Relaxed structures from a DFT study of the aqueous equilibrium [Rh(OH)2(H2O)4]⁺ ⇌ [Rh(OH)3(H2O)3] + H⁺

They can include metastable forms and fragments. Learned potentials proposed many of the starting structures.

A dissolved species (10 H, 6 O and 1 Rh atoms, charge +1, singlet), relaxed in B3LYP-D4 in a continuum of water:
17
pbc="F F F"
Rh 0.007 0.054 0.075
O 1.959 -0.745 -0.292
O -0.163 -1.256 1.539
O 0.273 1.447 -1.53
O 0.839 1.443 1.347
O -0.809 -1.333 -1.208
O -1.747 0.892 0.403
H -0.858 -0.953 2.145
H -0.543 1.952 -1.691
H 0.135 2.037 1.671
H 2.187 -1.42 0.37
H -0.986 -2.158 -0.718
H -2.331 0.239 0.818
H 1.199 1.014 2.145
H -1.676 -1.041 -1.544
H 0.482 1.022 -2.379
H 2.031 -1.195 -1.151

A dissolved species (10 H, 6 O and 1 Rh atoms, charge +1, singlet), relaxed in B3LYP-D4 in a continuum of water:
17
pbc="F F F"
Rh -0.041 0.052 -0.065
O -0.46 -1.931 -0.756
O -1.961 0.218 0.353
O 0.417 1.871 0.543
O 0.383 -0.643 1.824
O 2.011 -0.189 -0.623
O -0.457 0.74 -1.963
H 0.694 0.101 2.374
H -2.071 0.871 1.061
H 2.479 -0.844 -0.078
H -1.357 -2.208 -0.501
H -1.416 0.9 -2.038
H -0.4 2.39 0.603
H -0.419 -0.973 2.269
H 0.132 -2.604 -0.38
H 2.506 0.641 -0.503
H -0.04 1.608 -2.119

A dissolved species (10 H, 6 O and 1 Rh atoms, charge +1, singlet), relaxed in B3LYP-D4 in a continuum of water:
17
pbc="F F F"
Rh 0.093 0.022 -0.086
O -0.572 -1.58 1.167
O 1.937 -0.893 -0.231
O 0.78 1.073 1.647
O -1.716 0.99 0.038
O 0.721 1.533 -1.186
O -0.498 -1.043 -1.637
H 0.916 1.202 -2.077
H -0.746 -0.432 -2.349
H -2.434 0.475 -0.375
H 0.053 1.426 2.188
H -1.131 -2.205 0.673
H 1.982 -1.387 -1.071
H 2.076 -1.557 0.468
H -1.115 -1.287 1.919
H 1.31 1.849 1.394
H -1.656 1.814 -0.483

A dissolved species with 12 outer waters (34 H, 18 O and 1 Rh atoms, charge +1, singlet), relaxed in B3LYP-D4 in a continuum of water:
53
pbc="F F F"
Rh 0.38 -0.579 -0.571
O -0.334 -2.014 0.783
O 2.023 -1.746 -0.968
O 1.492 0.324 0.992
O -1.224 0.652 -0.127
O 1.091 0.768 -1.886
O -0.643 -1.476 -2.05
H 1.342 0.302 -2.698
H -1.153 -0.787 -2.523
H -2.116 0.232 -0.296
H 0.861 0.788 1.61
H -1.173 -2.417 0.453
H 1.897 -2.23 -1.83
H 2.199 -2.437 -0.26
H -0.484 -1.699 1.715
H 2.067 1.041 0.61
H -1.185 1.466 -0.719
O 2.611 -3.468 0.956
H 1.94 -4.162 1.044
H 2.478 -2.878 1.743
O 2.654 2.258 -0.437
H 3.593 2.31 -0.67
H 2.198 1.726 -1.158
O 1.267 -2.72 -3.34
H 0.427 -2.295 -2.993
H 1.079 -3.669 -3.391
O -0.787 2.614 -1.814
H -0.024 2.006 -2.031
H -0.372 3.311 -1.25
O -0.492 1.413 2.419
H -0.409 2.385 2.551
H -0.998 1.292 1.586
O 2.289 -1.58 2.897
H 2.213 -0.869 2.225
H 1.382 -1.612 3.262
O -2.416 -2.843 -0.729
H -2.62 -3.734 -1.048
H -1.765 -2.428 -1.381
O 0.705 4.263 -0.154
H 0.406 4.239 0.779
H 1.469 3.647 -0.194
O -2.474 0.528 -3.173
H -3.03 0.268 -2.411
H -2.052 1.355 -2.882
O -0.492 -1.163 3.325
H -1.219 -1.442 3.902
H -0.574 -0.187 3.225
O -3.592 -0.417 -0.726
H -4.369 -0.244 -0.174
H -3.415 -1.387 -0.679
O -0.173 4.152 2.554
H 0.492 4.474 3.183
H -0.971 4.67 2.748

A dissolved species with 12 outer waters (34 H, 18 O and 1 Rh atoms, charge +1, singlet), relaxed in B3LYP-D4 in a continuum of water:
53
pbc="F F F"
Rh 0.321 -0.204 0.101
O -0.769 -1.449 1.421
O 1.882 -1.551 0.035
O 1.279 0.605 1.788
O -1.193 1.192 0.224
O 1.364 1.021 -1.103
O -0.534 -1.093 -1.489
H 1.783 0.518 -1.831
H -0.907 -0.412 -2.088
H -2.094 0.797 0.053
H 0.71 1.228 2.325
H -1.488 -1.913 0.919
H 1.871 -2.03 -0.844
H 1.776 -2.242 0.746
H -1.219 -0.946 2.162
H 2.082 1.107 1.505
H -1.061 1.895 -0.464
O 5 0.117 -1.141
H 5.81 0.576 -1.411
H 4.533 0.745 -0.54
O -4.449 0.364 2.488
H -4.745 1.273 2.645
H -4.255 0.317 1.52
O -1.966 -0.114 3.386
H -2.91 0.071 3.123
H -2.011 -0.599 4.225
O -0.311 2.059 3.338
H -0.993 1.348 3.421
H -0.752 2.78 2.864
O -3.62 0.104 -0.109
H -4.15 0.415 -0.86
H -3.406 -0.845 -0.294
O 3.354 1.721 0.406
H 3.515 2.676 0.419
H 2.612 1.565 -0.265
O -2.514 -2.322 -0.414
H -2.741 -3.199 -0.755
H -1.759 -1.946 -0.982
O -0.428 2.733 -1.824
H 0.398 2.178 -1.647
H -0.165 3.665 -1.832
O 1.243 -3.246 2.007
H 0.425 -2.703 2.044
H 1.706 -3.073 2.841
O 3.064 -0.245 -3.048
H 3.837 -0.111 -2.443
H 3.299 0.185 -3.883
O 1.535 -2.465 -2.437
H 2.11 -1.768 -2.825
H 0.677 -1.988 -2.251
O -1.721 0.792 -3.285
H -2.666 0.805 -3.069
H -1.359 1.609 -2.874

A dissolved species with 12 outer waters (34 H, 18 O and 1 Rh atoms, charge +1, singlet), relaxed in B3LYP-D4 in a continuum of water:
53
pbc="F F F"
Rh 0.105 0.681 0.25
O -1.228 -0.421 1.443
O 1.711 -0.484 0.726
O 0.613 1.845 1.952
O -1.509 1.93 -0.201
O 1.336 1.809 -0.878
O -0.438 -0.476 -1.295
H 1.827 1.244 -1.507
H -0.217 -0.031 -2.137
H -2.251 1.342 -0.523
H -0.098 2.527 2.112
H -1.176 -1.404 1.262
H 2.094 -0.993 -0.053
H 1.525 -1.16 1.444
H -0.97 -0.326 2.392
H 1.456 2.345 1.76
H -1.262 2.501 -0.982
O 2.719 -1.839 -1.308
H 1.933 -2.407 -1.471
H 2.686 -1.151 -2.014
O 2.527 0.289 -3.035
H 1.678 0.467 -3.505
H 3.232 0.619 -3.612
O -0.009 0.87 -3.841
H -0.236 1.771 -3.517
H -0.51 0.735 -4.658
O -0.923 -3.041 1.097
H -1.669 -3.669 1.24
H -0.577 -3.193 0.184
O -0.022 -0.036 3.87
H 0.37 0.75 3.431
H -0.411 0.278 4.7
O -0.373 3.12 -2.29
H 0.421 2.735 -1.788
H -0.21 4.067 -2.409
O 2.756 3.058 0.94
H 2.36 2.597 0.14
H 3.592 2.602 1.119
O 1.202 -2.246 2.658
H 0.436 -2.678 2.214
H 0.796 -1.604 3.276
O -3.048 0.018 -1.248
H -2.119 -0.35 -1.314
H -3.498 -0.533 -0.59
O 0.201 -2.986 -1.386
H -0.222 -3.403 -2.15
H -0.073 -2.01 -1.407
O -1.554 3.386 2.153
H -1.784 3.022 1.27
H -1.46 4.342 2.021
O -3.005 -4.8 1.507
H -3.852 -4.354 1.666
H -2.873 -5.357 2.292
